Relaxed surfaces of PdMn3 (P63/mmc)

Miller indices refer to the conventional cell with roughly a = 5.5 Å, c = 4.5 Å. A slab's termination, or an adsorbate's site, needn't be the most stable one. Unless it was free, the lattice is the bulk crystal's, which may come from another functional.

A (10-10) slab (18 Mn and 6 Pd atoms, net moment 24.1 μB), relaxed in r2SCAN:
24
Lattice="4.523 0 0 0 5.4717 0 0 0 26.8831" pbc="T T F"
Mn 3.392 2.736 7.195
Pd 3.392 0 7.307
Mn 1.131 1.374 7.817
Mn 1.131 4.097 7.817
Mn 3.392 1.358 9.577
Mn 3.392 4.114 9.577
Pd 1.131 0 10.245
Mn 1.131 2.736 10.221
Mn 3.392 0 11.903
Pd 3.392 2.736 11.903
Mn 1.131 1.374 12.589
Mn 1.131 4.097 12.589
Mn 3.392 1.374 14.294
Mn 3.392 4.097 14.294
Mn 1.131 0 14.98
Pd 1.131 2.736 14.98
Pd 3.392 0 16.638
Mn 3.392 2.736 16.662
Mn 1.131 1.358 17.306
Mn 1.131 4.114 17.306
Mn 3.392 1.374 19.066
Mn 3.392 4.097 19.066
Pd 1.131 0 19.576
Mn 1.131 2.736 19.689

A (0001) slab (18 Mn and 6 Pd atoms, net moment 22.9 μB), relaxed in r2SCAN:
24
Lattice="5.4748 0 0 2.7405 4.7395 0 0 0 25.5874" pbc="T T F"
Mn 1.308 0.754 7.148
Mn 4.041 0.752 7.116
Mn 2.674 3.122 7.116
Pd 5.426 3.13 7.223
Pd 2.771 1.599 9.388
Mn 5.528 1.614 9.408
Mn 4.164 3.977 9.408
Mn 6.87 3.964 9.395
Mn 1.351 0.779 11.655
Mn 4.06 0.772 11.659
Mn 2.7 3.128 11.659
Pd 5.461 3.151 11.664
Pd 2.754 1.589 13.924
Mn 5.515 1.611 13.929
Mn 4.156 3.968 13.929
Mn 6.864 3.96 13.933
Mn 1.345 0.776 16.192
Mn 4.051 0.762 16.179
Mn 2.688 3.125 16.179
Pd 5.444 3.141 16.2
Pd 2.789 1.609 18.365
Mn 6.908 3.985 18.439
Mn 5.542 1.618 18.472
Mn 4.174 3.988 18.472

A (10-11) slab (24 Mn and 8 Pd atoms, net moment 31.9 μB), relaxed in r2SCAN with the first 16 atoms held:
32
Lattice="5.4717 0 0 2.7358 6.5533 0 0 0 26.2306" pbc="T T F"
Mn 2.736 0.038 10.413
Pd 5.472 0.038 10.413
Pd 2.736 2.774 10.929
Mn 5.472 2.774 10.929
Mn 4.095 4.854 12.07
Mn 6.848 4.854 12.07
Mn 1.359 1.08 12.545
Mn 4.112 1.08 12.545
Mn 2.736 3.16 13.686
Pd 5.472 3.159 13.686
Pd 2.736 5.896 14.202
Mn 5.472 5.895 14.202
Mn 1.359 1.422 15.343
Mn 4.112 1.422 15.343
Mn 4.112 4.201 15.818
Mn 6.831 4.201 15.818
Mn 5.472 3.522 7.166
Pd 2.736 3.498 7.326
Mn 2.736 6.207 7.584
Pd 5.472 6.189 7.761
Mn 1.374 1.725 8.743
Mn 4.097 1.725 8.743
Mn 4.094 4.52 9.303
Mn 6.849 4.52 9.303
Mn 2.736 6.263 16.96
Pd 5.472 6.267 17.002
Mn 2.736 2.502 17.445
Pd 5.472 2.508 17.491
Mn 4.1 4.49 18.59
Mn 6.844 4.49 18.59
Mn 1.361 0.864 18.981
Mn 4.111 0.864 18.981

A (30-31) slab (54 Mn and 18 Pd atoms, net moment 72.7 μB), relaxed in r2SCAN:
72
Lattice="5.4717 0 0 2.7358 14.3737 0 0 0 27.0612" pbc="T T F"
Mn 4.126 14.224 7.169
Mn 6.818 14.224 7.169
Mn 2.736 2.213 7.278
Pd 5.472 2.133 7.378
Mn 5.472 9.015 7.896
Pd 2.736 9.165 8.046
Mn 4.111 11.443 7.97
Mn 6.832 11.443 7.97
Mn 1.365 4.137 8.587
Mn 4.107 4.137 8.587
Mn 2.736 6.521 8.596
Pd 5.472 6.471 8.78
Pd 2.736 13.359 9.345
Mn 5.472 13.37 9.391
Mn 1.359 1.394 9.526
Mn 4.112 1.394 9.526
Mn 4.111 8.347 10.163
Mn 6.832 8.347 10.163
Mn 2.736 10.73 10.212
Pd 5.472 10.715 10.217
Mn 2.736 3.297 10.862
Pd 5.472 3.283 10.894
Mn 1.361 5.638 10.962
Mn 4.11 5.638 10.962
Mn 4.107 12.611 11.613
Mn 6.836 12.611 11.613
Pd 2.736 0.595 11.709
Mn 5.472 0.577 11.703
Mn 2.736 7.528 12.388
Pd 5.472 7.538 12.392
Mn 4.108 9.905 12.473
Mn 6.836 9.905 12.473
Mn 1.375 2.492 13.09
Mn 4.096 2.492 13.09
Pd 2.736 4.859 13.191
Mn 5.472 4.857 13.178
Mn 2.736 11.797 13.883
Pd 5.472 11.796 13.87
Mn 4.111 14.163 13.971
Mn 6.832 14.163 13.971
Mn 1.372 6.75 14.588
Mn 4.1 6.75 14.588
Pd 2.736 9.117 14.669
Mn 5.472 9.127 14.674
Pd 2.736 1.686 15.352
Mn 5.472 1.704 15.359
Mn 1.372 4.044 15.448
Mn 4.1 4.044 15.448
Mn 4.097 11.017 16.1
Mn 6.846 11.017 16.1
Pd 2.736 13.372 16.168
Mn 5.472 13.358 16.2
Pd 2.736 5.939 16.844
Mn 5.472 5.925 16.849
Mn 4.096 8.308 16.898
Mn 6.847 8.308 16.898
Mn 1.359 0.887 17.535
Mn 4.112 0.887 17.535
Mn 2.736 3.285 17.671
Pd 5.472 3.296 17.716
Pd 2.736 10.184 18.282
Mn 5.472 10.134 18.465
Mn 4.101 12.518 18.474
Mn 6.843 12.518 18.474
Pd 5.472 7.49 19.015
Mn 1.375 5.212 19.092
Mn 4.096 5.212 19.092
Mn 2.736 7.64 19.165
Pd 5.472 0.148 19.683
Mn 2.736 0.068 19.783
Mn 1.39 2.431 19.892
Mn 4.082 2.431 19.892
